Relaxed surfaces of Mo2AlGe2Ga (C2)

Miller indices refer to the conventional cell with roughly a = 4.8 Å, b = 8.4 Å, c = 5.0 Å, beta = 118.8°. A slab's termination, or an adsorbate's site, needn't be the most stable one. Unless it was free, the lattice is the bulk crystal's, which may come from another functional.

A (11-1) slab (3 Al, 3 Ga, 6 Ge and 6 Mo atoms), relaxed in RPBE with the first 9 atoms held:
18
Lattice="4.9212 0 0 -1.237 4.9486 0 0 0 25.7919" pbc="T T F"
Ge -0.139 1.875 6.254
Ge 1.351 4.277 6.967
Mo 2.384 1.897 7.356
Mo 3.693 4.798 8.282
Al 0.033 2.53 8.714
Ga 2.469 0.448 9.569
Ge 2.451 3.073 9.881
Ge -0.026 1.055 10.832
Mo -0.008 3.688 11.163
Mo 2.478 1.694 12.132
Al 2.466 4.313 12.483
Ga 0 2.328 13.436
Ge 1.2 0.008 13.697
Ge 2.468 2.863 14.679
Mo 3.618 0.552 14.983
Mo 0.047 3.648 15.894
Al 1.091 1.254 16.402
Ga 2.563 3.657 17.182

A (11-1) slab with H added as an adsorbate (6 Al, 6 Ga, 12 Ge, 1 H and 12 Mo atoms), relaxed in RPBE with the first 18 atoms held:
37
Lattice="3.6843 4.9486 0 -6.1582 4.9486 0 0 0 25.7919" pbc="T T F"
Ge -0.139 1.875 6.254
Ge -1.376 6.824 6.254
Ge -3.57 4.277 6.967
Ge 1.351 4.277 6.967
Mo -3.775 6.845 7.356
Mo 1.147 6.845 7.356
Mo -1.228 4.798 8.282
Mo -2.465 9.746 8.282
Al 0.033 2.53 8.714
Al -1.204 7.478 8.714
Ga -3.69 5.397 9.569
Ga 1.232 5.397 9.569
Ge -2.47 3.073 9.881
Ge -3.707 8.021 9.881
Ge -0.026 1.055 10.832
Ge -1.263 6.004 10.832
Mo -0.008 3.688 11.163
Mo -1.245 8.637 11.163
Mo -3.689 6.636 12.131
Mo 1.237 6.639 12.125
Al -2.456 4.316 12.471
Al 2.47 4.312 12.48
Ga 0.003 2.31 13.433
Ga -1.233 7.257 13.399
Ge -4.947 4.936 13.739
Ge -0.038 4.943 13.68
Ge -2.453 2.874 14.664
Ge -3.673 7.803 14.669
Mo -2.478 5.507 14.952
Mo 2.346 5.498 14.983
Mo 0.043 3.658 15.89
Mo -1.222 8.623 16.015
Al -5.115 6.208 16.361
Al -0.155 6.216 16.379
Ga -2.341 3.571 17.171
Ga 2.486 3.627 17.175
H -4.825 4.739 17.463

A (11-1) slab with H added as an adsorbate (6 Al, 6 Ga, 12 Ge, 1 H and 12 Mo atoms), relaxed in RPBE with the first 18 atoms held:
37
Lattice="3.6843 4.9486 0 -6.1582 4.9486 0 0 0 25.7919" pbc="T T F"
Ge -0.139 1.875 6.254
Ge -1.376 6.824 6.254
Ge -3.57 4.277 6.967
Ge 1.351 4.277 6.967
Mo -3.775 6.845 7.356
Mo 1.147 6.845 7.356
Mo -1.228 4.798 8.282
Mo -2.465 9.746 8.282
Al 0.033 2.53 8.714
Al -1.204 7.478 8.714
Ga -3.69 5.397 9.569
Ga 1.232 5.397 9.569
Ge -2.47 3.073 9.881
Ge -3.707 8.021 9.881
Ge -0.026 1.055 10.832
Ge -1.263 6.004 10.832
Mo -0.008 3.688 11.163
Mo -1.245 8.637 11.163
Mo -3.68 6.642 12.125
Mo 1.233 6.643 12.127
Al -2.449 4.314 12.485
Al 2.464 4.314 12.476
Ga 0.011 2.335 13.429
Ga -1.231 7.263 13.431
Ge -0.019 4.95 13.722
Ge -4.969 4.952 13.694
Ge -2.448 2.852 14.682
Ge -3.661 7.807 14.672
Mo -2.555 5.482 14.965
Mo 2.42 5.513 14.964
Mo 0.025 3.644 15.94
Mo -1.177 8.588 15.928
Al -5.049 6.206 16.363
Al -0.176 6.202 16.38
Ga 2.382 3.834 17.127
Ga -2.353 3.667 17.184
H -2.137 8.107 17.473

A (11-1) slab with N added as an adsorbate (6 Al, 6 Ga, 12 Ge, 12 Mo and 1 N atoms), relaxed in RPBE with the first 18 atoms held:
37
Lattice="3.6843 4.9486 0 -6.1582 4.9486 0 0 0 25.7919" pbc="T T F"
Ge -0.139 1.875 6.254
Ge -1.376 6.824 6.254
Ge -3.57 4.277 6.967
Ge 1.351 4.277 6.967
Mo -3.775 6.845 7.356
Mo 1.147 6.845 7.356
Mo -1.228 4.798 8.282
Mo -2.465 9.746 8.282
Al 0.033 2.53 8.714
Al -1.204 7.478 8.714
Ga -3.69 5.397 9.569
Ga 1.232 5.397 9.569
Ge -2.47 3.073 9.881
Ge -3.707 8.021 9.881
Ge -0.026 1.055 10.832
Ge -1.263 6.004 10.832
Mo -0.008 3.688 11.163
Mo -1.245 8.637 11.163
Mo -3.691 6.641 12.124
Mo 1.247 6.636 12.118
Al -2.451 4.303 12.481
Al 2.459 4.303 12.503
Ga -0.018 2.328 13.446
Ga -1.243 7.306 13.425
Ge -4.934 4.983 13.711
Ge -0.062 4.966 13.678
Ge -2.487 2.853 14.717
Ge -3.68 7.819 14.765
Mo -2.484 5.52 14.931
Mo 2.376 5.491 15.037
Mo 0.001 3.684 15.895
Mo -1.221 8.636 15.919
Al -5.038 6.243 16.445
Al -0.269 6.304 16.554
N 1.177 5.122 16.787
Ga -2.452 3.841 17.174
Ga 2.616 3.774 17.374

A (11-1) slab with N added as an adsorbate (6 Al, 6 Ga, 12 Ge, 12 Mo and 1 N atoms), relaxed in RPBE with the first 18 atoms held:
37
Lattice="3.6843 4.9486 0 -6.1582 4.9486 0 0 0 25.7919" pbc="T T F"
Ge -0.139 1.875 6.254
Ge -1.376 6.824 6.254
Ge -3.57 4.277 6.967
Ge 1.351 4.277 6.967
Mo -3.775 6.845 7.356
Mo 1.147 6.845 7.356
Mo -1.228 4.798 8.282
Mo -2.465 9.746 8.282
Al 0.033 2.53 8.714
Al -1.204 7.478 8.714
Ga -3.69 5.397 9.569
Ga 1.232 5.397 9.569
Ge -2.47 3.073 9.881
Ge -3.707 8.021 9.881
Ge -0.026 1.055 10.832
Ge -1.263 6.004 10.832
Mo -0.008 3.688 11.163
Mo -1.245 8.637 11.163
Mo -3.697 6.636 12.127
Mo 1.225 6.634 12.113
Al -2.449 4.315 12.48
Al 2.463 4.314 12.482
Ga -0.007 2.31 13.428
Ga -1.234 7.26 13.421
Ge -4.963 4.945 13.71
Ge -0.024 4.955 13.728
Ge -2.468 2.853 14.65
Ge -3.668 7.806 14.677
Mo -2.522 5.507 14.98
Mo 2.414 5.488 14.965
Mo -1.187 8.535 15.896
Mo 0.017 3.545 16.075
Al -0.109 6.16 16.331
Al -4.972 6.074 16.457
Ga -2.488 3.649 17.144
Ga -3.366 8.635 17.278
N 1.013 2.765 17.46

A (100) slab (4 Al, 4 Ga, 8 Ge and 8 Mo atoms), relaxed in RPBE:
24
Lattice="5.0876 0 0 0 8.524 0 0 0 21.0517" pbc="T T F"
Ge 2.403 4.809 7.09
Ga 2.67 7.924 7.117
Ge 5.023 2.611 7.153
Al 4.798 5.892 7.16
Mo 2.523 2.073 7.499
Mo 0.136 0.012 7.601
Mo 1.309 6.405 9.229
Mo 3.865 4.296 9.302
Ga 1.302 3.552 9.367
Ge 3.853 7.157 9.465
Ge 1.504 0.753 9.6
Al 4.033 1.43 9.559
Ge 0.034 5.015 11.452
Al 2.592 5.692 11.493
Ge 2.772 2.895 11.586
Mo 2.76 0.034 11.75
Ga 0.236 7.814 11.685
Mo 0.229 2.143 11.822
Mo 1.402 4.274 13.451
Mo 4.103 6.335 13.553
Al 1.827 1.63 13.892
Ga 3.955 3.662 13.935
Ge 1.602 6.873 13.899
Ge 4.222 0.547 13.962

A (100) slab with H added as an adsorbate (8 Al, 8 Ga, 16 Ge, 1 H and 16 Mo atoms), relaxed in RPBE with the first 24 atoms held:
49
Lattice="5.0876 8.524 0 -5.0876 8.524 0 0 0 21.0517" pbc="T T F"
Ge -2.685 4.809 5.84
Ge 2.403 4.809 5.84
Ge -0.064 2.611 5.903
Al -0.289 5.892 5.91
Ga -2.417 7.924 5.867
Ga 2.67 7.924 5.867
Ge -0.064 11.135 5.903
Al -0.289 14.416 5.91
Mo -2.565 10.597 6.249
Mo 2.523 10.597 6.249
Mo -4.952 8.536 6.351
Mo 0.136 8.536 6.351
Mo -3.778 6.405 7.979
Mo 1.309 6.405 7.979
Ga 1.302 3.552 8.117
Mo -1.222 4.296 8.052
Ga 1.302 12.076 8.117
Mo -1.222 12.82 8.052
Ge -1.235 7.157 8.215
Ge 3.853 7.157 8.215
Ge -3.584 9.277 8.35
Ge 1.504 9.277 8.35
Al -1.055 9.954 8.309
Al 4.033 9.954 8.309
Ge 0.048 5.018 10.187
Ge 0.036 13.584 10.178
Al -2.481 5.701 10.27
Al 2.596 5.71 10.272
Ge -2.334 11.429 10.333
Ge 2.765 11.408 10.28
Ga 0.238 7.82 10.447
Mo -2.316 8.575 10.494
Mo 2.775 8.574 10.459
Ga 0.254 16.353 10.459
Mo 0.226 2.151 10.563
Mo 0.221 10.728 10.617
Mo 1.346 12.724 12.169
Mo 1.325 4.325 12.261
Mo -0.918 14.859 12.324
Mo -0.886 6.261 12.352
Ga -1.213 3.531 12.604
Ge 1.701 6.994 12.606
Al 1.817 10.055 12.637
Al -3.283 10.176 12.64
Ge -3.41 6.841 12.657
Ge -0.877 9.07 12.739
Ge 4.241 9.063 12.715
Ga -1.207 12.205 12.694
H 0.091 5.087 13.506

A (100) slab with H added as an adsorbate (8 Al, 8 Ga, 16 Ge, 1 H and 16 Mo atoms), relaxed in RPBE with the first 24 atoms held:
49
Lattice="5.0876 8.524 0 -5.0876 8.524 0 0 0 21.0517" pbc="T T F"
Ge -2.685 4.809 5.84
Ge 2.403 4.809 5.84
Ge -0.064 2.611 5.903
Al -0.289 5.892 5.91
Ga -2.417 7.924 5.867
Ga 2.67 7.924 5.867
Ge -0.064 11.135 5.903
Al -0.289 14.416 5.91
Mo -2.565 10.597 6.249
Mo 2.523 10.597 6.249
Mo -4.952 8.536 6.351
Mo 0.136 8.536 6.351
Mo -3.778 6.405 7.979
Mo 1.309 6.405 7.979
Ga 1.302 3.552 8.117
Mo -1.222 4.296 8.052
Ga 1.302 12.076 8.117
Mo -1.222 12.82 8.052
Ge -1.235 7.157 8.215
Ge 3.853 7.157 8.215
Ge -3.584 9.277 8.35
Ge 1.504 9.277 8.35
Al -1.055 9.954 8.309
Al 4.033 9.954 8.309
Ge 0.064 4.989 10.248
Al -2.474 5.688 10.222
Al 2.62 5.708 10.212
Ge 0.051 13.527 10.211
Ge 2.757 11.425 10.338
Ga 0.236 7.836 10.432
Ge -2.342 11.416 10.371
Ga 0.235 16.343 10.419
Mo 0.2 2.107 10.516
Mo -2.312 8.544 10.508
Mo 2.773 8.57 10.524
Mo 0.213 10.646 10.543
Mo 1.448 12.852 12.213
Mo 1.451 4.316 12.322
Mo -1.026 6.385 12.293
Mo -1.018 14.881 12.29
Ge -3.521 6.913 12.63
Ge 1.57 6.923 12.625
Al -3.347 10.171 12.629
Al 1.802 10.196 12.635
Ga -1.105 3.7 12.683
Ge 4.221 9.12 12.728
Ga -1.059 12.193 12.67
Ge -0.938 9.13 12.771
H 1.09 3.125 13.621

A (100) slab with N added as an adsorbate (8 Al, 8 Ga, 16 Ge, 16 Mo and 1 N atoms), relaxed in RPBE with the first 24 atoms held:
49
Lattice="5.0876 8.524 0 -5.0876 8.524 0 0 0 21.0517" pbc="T T F"
Ge -2.685 4.809 5.84
Ge 2.403 4.809 5.84
Ge -0.064 2.611 5.903
Al -0.289 5.892 5.91
Ga -2.417 7.924 5.867
Ga 2.67 7.924 5.867
Ge -0.064 11.135 5.903
Al -0.289 14.416 5.91
Mo -2.565 10.597 6.249
Mo 2.523 10.597 6.249
Mo -4.952 8.536 6.351
Mo 0.136 8.536 6.351
Mo -3.778 6.405 7.979
Mo 1.309 6.405 7.979
Ga 1.302 3.552 8.117
Mo -1.222 4.296 8.052
Ga 1.302 12.076 8.117
Mo -1.222 12.82 8.052
Ge -1.235 7.157 8.215
Ge 3.853 7.157 8.215
Ge -3.584 9.277 8.35
Ge 1.504 9.277 8.35
Al -1.055 9.954 8.309
Al 4.033 9.954 8.309
Ge 0.049 5.047 10.185
Ge 0.033 13.601 10.158
Al -2.49 5.683 10.273
Al 2.594 5.719 10.289
Ge -2.312 11.384 10.306
Ge 2.77 11.407 10.278
Mo -2.299 8.535 10.445
Mo 2.786 8.583 10.447
Ga 0.259 7.819 10.479
Ga 0.259 16.364 10.45
Mo 0.223 2.194 10.601
Mo 0.224 10.742 10.64
Mo 1.281 12.678 12.166
Mo 1.267 4.241 12.281
Mo -0.884 14.844 12.321
Mo -0.927 6.265 12.403
Ge -3.431 6.825 12.649
Ge 1.75 7.084 12.639
Al -3.233 10.086 12.595
Ga -1.328 3.375 12.729
Ge 4.24 9.056 12.715
Al 1.725 9.923 12.661
Ga -1.251 12.201 12.712
Ge -0.922 9.009 12.806
N -0.085 4.858 13.491

A (100) slab with N added as an adsorbate (8 Al, 8 Ga, 16 Ge, 16 Mo and 1 N atoms), relaxed in RPBE with the first 24 atoms held:
49
Lattice="5.0876 8.524 0 -5.0876 8.524 0 0 0 21.0517" pbc="T T F"
Ge -2.685 4.809 5.84
Ge 2.403 4.809 5.84
Ge -0.064 2.611 5.903
Al -0.289 5.892 5.91
Ga -2.417 7.924 5.867
Ga 2.67 7.924 5.867
Ge -0.064 11.135 5.903
Al -0.289 14.416 5.91
Mo -2.565 10.597 6.249
Mo 2.523 10.597 6.249
Mo -4.952 8.536 6.351
Mo 0.136 8.536 6.351
Mo -3.778 6.405 7.979
Mo 1.309 6.405 7.979
Ga 1.302 3.552 8.117
Mo -1.222 4.296 8.052
Ga 1.302 12.076 8.117
Mo -1.222 12.82 8.052
Ge -1.235 7.157 8.215
Ge 3.853 7.157 8.215
Ge -3.584 9.277 8.35
Ge 1.504 9.277 8.35
Al -1.055 9.954 8.309
Al 4.033 9.954 8.309
Ge 0.03 5.004 10.233
Al -2.5 5.693 10.23
Al 2.602 5.696 10.226
Ge 0.057 13.541 10.205
Ge -2.273 11.437 10.334
Ga 0.217 7.795 10.429
Ge 2.774 11.385 10.416
Mo 0.271 2.235 10.483
Mo 2.722 8.544 10.511
Mo -2.328 8.552 10.509
Mo 0.214 10.609 10.493
Ga 0.173 16.497 10.628
Mo 1.458 4.253 12.198
Mo 1.42 12.857 12.247
Mo -1.037 6.326 12.306
Mo -1.035 14.771 12.346
Al -3.136 10.093 12.634
N 0.327 2.435 12.712
Ge 1.513 6.81 12.703
Ge -3.507 6.91 12.669
Al 1.608 10.256 12.695
Ga -1.064 12.069 12.737
Ge -0.814 9.029 12.769
Ga -1.187 3.65 12.887
Ge 3.415 8.568 13.199
